Relaxed structures: Mn2Rh3Sb

In Mn2Rh3Sb, one Mn atom in 12 was replaced by V, Fe or Cu. All runs used one cell of 36 atoms, in which the atoms and the lattice relaxed.

V substituting for Mn in Mn2Rh3Sb (P-3m1), 1 in 12, spin-polarized, relaxed in PBEsol:
{"group": "P31m", "cell": {"a": 7.519, "c": 10.731}, "sites": [["Mn", "1a", 0, 0, 0.5788], ["Mn", "2b", "1/3", "2/3", 0.0789], ["Mn", "2b", "1/3", "2/3", 0.5787], ["Mn", "3c", 0, 0.3335, 0.4214], ["Mn", "3c", 0, 0.3344, 0.9209], ["Rh", "1a", 0, 0, 0.3363], ["Rh", "1a", 0, 0, 0.8406], ["Rh", "2b", "1/3", "2/3", 0.3366], ["Rh", "2b", "1/3", "2/3", 0.8369], ["Rh", "3c", 0, 0.3317, 0.1623], ["Rh", "3c", 0, 0.3325, 0.6635], ["Rh", "3c", 0, 0.6666, 0.5004], ["Rh", "3c", 0, 0.67, 0.0003], ["Sb", "3c", 0, 0.6664, 0.7497], ["Sb", "3c", 0, 0.6679, 0.2502], ["V", "1a", 0, 0, 0.0761]]}

Fe substituting for Mn in Mn2Rh3Sb (P-3m1), 1 in 12, spin-polarized, relaxed in PBEsol:
{"group": "P31m", "cell": {"a": 7.515, "c": 10.713}, "sites": [["Fe", "1a", 0, 0, 0.0765], ["Mn", "1a", 0, 0, 0.5775], ["Mn", "2b", "1/3", "2/3", 0.0787], ["Mn", "2b", "1/3", "2/3", 0.5789], ["Mn", "3c", 0, 0.6659, 0.9214], ["Mn", "3c", 0, 0.6675, 0.4214], ["Rh", "1a", 0, 0, 0.3327], ["Rh", "1a", 0, 0, 0.8375], ["Rh", "2b", "1/3", "2/3", 0.3363], ["Rh", "2b", "1/3", "2/3", 0.8365], ["Rh", "3c", 0, 0.3309, 0.001], ["Rh", "3c", 0, 0.3337, 0.5], ["Rh", "3c", 0, 0.6671, 0.664], ["Rh", "3c", 0, 0.6714, 0.1633], ["Sb", "3c", 0, 0.3333, 0.7502], ["Sb", "3c", 0, 0.3358, 0.2503]]}

Cu substituting for Mn in Mn2Rh3Sb (P-3m1), 1 in 12, spin-polarized, relaxed in PBEsol:
{"group": "P31m", "cell": {"a": 7.509, "c": 10.691}, "sites": [["Cu", "1a", 0, 0, 0.0676], ["Mn", "1a", 0, 0, 0.576], ["Mn", "2b", "1/3", "2/3", 0.0794], ["Mn", "2b", "1/3", "2/3", 0.5791], ["Mn", "3c", 0, 0.6673, 0.4216], ["Mn", "3c", 0, 0.672, 0.9242], ["Rh", "1a", 0, 0, 0.3333], ["Rh", "1a", 0, 0, 0.8276], ["Rh", "2b", "1/3", "2/3", 0.336], ["Rh", "2b", "1/3", "2/3", 0.8368], ["Rh", "3c", 0, 0.334, 0.4999], ["Rh", "3c", 0, 0.338, 0.0008], ["Rh", "3c", 0, 0.6668, 0.6646], ["Rh", "3c", 0, 0.6672, 0.1665], ["Sb", "3c", 0, 0.3332, 0.249], ["Sb", "3c", 0, 0.3346, 0.751]]}
